Relaxed structures from a DFT study of C on Ge's site next to interstitial H in Ge (Fd-3m)

They can include metastable forms and reference structures, such as a clean host or a free molecule. Learned potentials proposed many of the starting structures, and made any amorphous part.

A periodic cell (CGe215H, charge -1), relaxed in HSE06:
217
Lattice="-16.9712 0.0001 0 -0.0001 16.9732 0 0 0 -16.9735" pbc="T T T"
Ge -16.273 0.709 -16.256
Ge -10.613 0.701 -16.266
Ge -4.954 0.687 -16.279
Ge -13.452 3.535 -16.267
Ge -7.787 3.527 -16.275
Ge -2.137 3.495 -16.307
Ge -4.972 6.343 -16.287
Ge -10.627 6.361 -16.279
Ge -7.819 9.178 -16.307
Ge -10.605 12.013 -16.256
Ge -13.439 14.848 -16.257
Ge -7.779 14.835 -16.267
Ge -16.287 6.379 -16.24
Ge -13.477 9.194 -16.227
Ge -2.129 9.186 -16.245
Ge -16.276 12.01 -16.244
Ge -4.936 11.999 -16.24
Ge -2.121 14.81 -16.227
Ge -12.04 2.112 -14.856
Ge -6.377 2.095 -14.865
Ge -9.219 4.937 -14.865
Ge -3.559 4.891 -14.912
Ge -6.424 7.756 -14.911
Ge -9.202 16.247 -14.856
Ge -0.716 2.131 -14.849
Ge -14.861 4.954 -14.848
Ge -12.028 7.779 -14.849
Ge -0.755 7.758 -14.803
Ge -14.926 10.586 -14.78
Ge -9.183 10.599 -14.849
Ge -3.557 10.56 -14.803
Ge -12.031 13.422 -14.846
Ge -6.36 13.425 -14.848
Ge -0.729 13.361 -14.78
Ge -14.865 16.256 -14.846
Ge -3.536 16.259 -14.849
Ge -4.972 3.515 -13.459
Ge -7.799 6.343 -13.459
Ge -2.238 6.322 -13.48
Ge -4.992 9.077 -13.48
Ge -13.452 0.703 -13.432
Ge -7.791 0.687 -13.441
Ge -2.125 0.708 -13.436
Ge -10.627 3.524 -13.441
Ge -16.287 3.562 -13.424
Ge -13.442 6.367 -13.435
Ge -10.606 9.19 -13.436
Ge -13.451 12.01 -13.428
Ge -7.752 11.999 -13.423
Ge -16.277 14.836 -13.428
Ge -10.611 14.835 -13.432
Ge -4.948 14.845 -13.435
Ge -16.373 9.19 -13.314
Ge -2.125 11.914 -13.314
Ge -3.568 7.747 -12.056
Ge -14.865 2.136 -12.027
Ge -9.225 2.089 -12.032
Ge -3.541 2.129 -12.028
Ge -6.424 4.891 -12.046
Ge -12.028 4.953 -12.023
Ge -0.755 4.999 -12.044
Ge -14.854 7.784 -12.018
Ge -9.185 7.774 -12.028
Ge -12.02 10.606 -12.019
Ge -6.316 10.56 -12.044
Ge -14.843 13.444 -12.014
Ge -9.179 13.422 -12.027
Ge -3.531 13.433 -12.018
Ge -12.032 16.255 -12.024
Ge -6.361 16.259 -12.023
Ge -0.709 16.267 -12.019
Ge -0.759 10.556 -11.701
H -2.389 8.926 -10.876
Ge -4.992 6.322 -10.725
Ge -16.268 0.716 -10.608
Ge -10.625 0.689 -10.607
Ge -4.948 0.708 -10.612
Ge -7.819 3.495 -10.624
Ge -13.477 3.576 -10.608
Ge -2.129 3.557 -10.616
Ge -10.606 6.367 -10.612
Ge -16.373 6.488 -10.612
Ge -13.438 9.201 -10.601
Ge -7.757 9.186 -10.616
Ge -4.827 11.914 -10.612
Ge -10.598 12.019 -10.608
Ge -16.221 12.066 -10.551
Ge -7.739 14.81 -10.608
Ge -2.114 14.849 -10.601
Ge -13.434 14.853 -10.598
C -1.752 9.563 -10.239
Ge -12.034 2.147 -9.204
Ge -6.361 2.131 -9.203
Ge -0.716 2.136 -9.203
Ge -14.926 5.022 -9.216
Ge -9.183 4.954 -9.203
Ge -3.557 4.999 -9.242
Ge -12.02 7.783 -9.196
Ge -6.316 7.758 -9.242
Ge -0.759 8.101 -9.246
Ge -14.804 10.643 -9.159
Ge -9.178 10.599 -9.203
Ge -3.213 10.556 -9.246
Ge -11.999 13.449 -9.192
Ge -6.293 13.361 -9.216
Ge -0.672 13.483 -9.159
Ge -14.838 16.288 -9.192
Ge -9.168 16.253 -9.204
Ge -3.532 16.267 -9.196
Ge -2.125 6.488 -7.888
Ge -4.827 9.19 -7.888
Ge -13.429 0.728 -7.778
Ge -7.768 0.709 -7.789
Ge -2.12 0.716 -7.783
Ge -10.605 3.546 -7.789
Ge -16.276 3.559 -7.792
Ge -4.936 3.562 -7.803
Ge -13.451 6.374 -7.793
Ge -7.752 6.379 -7.803
Ge -10.598 9.195 -7.783
Ge -13.395 12.048 -7.755
Ge -7.756 12.01 -7.792
Ge -4.941 14.836 -7.793
Ge -16.239 14.892 -7.755
Ge -10.586 14.858 -7.778
Ge -16.221 9.251 -7.736
Ge -2.064 12.066 -7.736
Ge -14.857 2.141 -6.372
Ge -9.194 2.121 -6.379
Ge -3.539 2.136 -6.38
Ge -12.031 4.956 -6.38
Ge -6.36 4.954 -6.377
Ge -0.729 5.022 -6.441
Ge -14.843 7.788 -6.358
Ge -9.179 7.776 -6.38
Ge -3.531 7.784 -6.369
Ge -11.999 10.61 -6.353
Ge -6.293 10.586 -6.441
Ge -9.173 13.43 -6.372
Ge -3.527 13.444 -6.358
Ge -14.836 13.451 -6.351
Ge -12.014 16.273 -6.368
Ge -6.359 16.256 -6.38
Ge -0.705 16.288 -6.353
Ge -0.672 10.643 -6.319
Ge -10.603 0.711 -4.953
Ge -4.945 0.703 -4.967
Ge -13.439 3.546 -4.954
Ge -7.779 3.535 -4.967
Ge -2.121 3.576 -4.992
Ge -16.277 6.374 -4.966
Ge -10.611 6.37 -4.967
Ge -4.948 6.367 -4.957
Ge -7.739 9.194 -4.992
Ge -2.114 9.201 -4.953
Ge -4.941 12.01 -4.966
Ge -7.769 14.848 -4.954
Ge -16.262 0.728 -4.944
Ge -13.434 9.204 -4.949
Ge -16.239 12.048 -4.91
Ge -10.586 12.024 -4.944
Ge -13.425 14.862 -4.94
Ge -2.111 14.853 -4.949
Ge -6.369 2.112 -3.555
Ge -9.202 4.946 -3.555
Ge -12.026 2.123 -3.541
Ge -0.717 2.146 -3.549
Ge -14.865 4.956 -3.546
Ge -3.536 4.953 -3.543
Ge -12.032 7.778 -3.547
Ge -6.361 7.779 -3.543
Ge -0.709 7.783 -3.535
Ge -14.838 10.61 -3.514
Ge -9.168 10.598 -3.549
Ge -3.532 10.606 -3.535
Ge -12.014 13.434 -3.529
Ge -6.359 13.422 -3.546
Ge -0.705 13.449 -3.514
Ge -14.852 16.273 -3.529
Ge -9.191 16.261 -3.541
Ge -3.537 16.255 -3.547
Ge -13.437 0.711 -2.118
Ge -7.778 0.701 -2.127
Ge -2.12 0.688 -2.14
Ge -16.273 3.546 -2.12
Ge -10.613 3.536 -2.127
Ge -4.954 3.523 -2.142
Ge -13.452 6.37 -2.126
Ge -7.791 6.361 -2.142
Ge -2.125 6.367 -2.12
Ge -16.268 9.195 -2.113
Ge -10.625 9.195 -2.14
Ge -4.948 9.19 -2.12
Ge -13.429 12.024 -2.101
Ge -7.768 12.013 -2.12
Ge -2.121 12.019 -2.113
Ge -10.603 14.849 -2.118
Ge -4.945 14.835 -2.126
Ge -16.262 14.858 -2.101
Ge -14.863 2.121 -0.708
Ge -9.2 2.114 -0.714
Ge -3.544 2.089 -0.74
Ge -12.04 4.946 -0.717
Ge -6.377 4.937 -0.734
Ge -0.716 4.954 -0.698
Ge -14.865 7.776 -0.693
Ge -9.225 7.771 -0.74
Ge -3.541 7.774 -0.7
Ge -12.034 10.598 -0.682
Ge -6.361 10.599 -0.698
Ge -0.716 10.599 -0.693
Ge -14.857 13.43 -0.687
Ge -9.194 13.423 -0.708
Ge -3.539 13.422 -0.693
Ge -6.369 16.247 -0.717
Ge -12.026 16.261 -0.706
Ge -0.717 16.253 -0.682
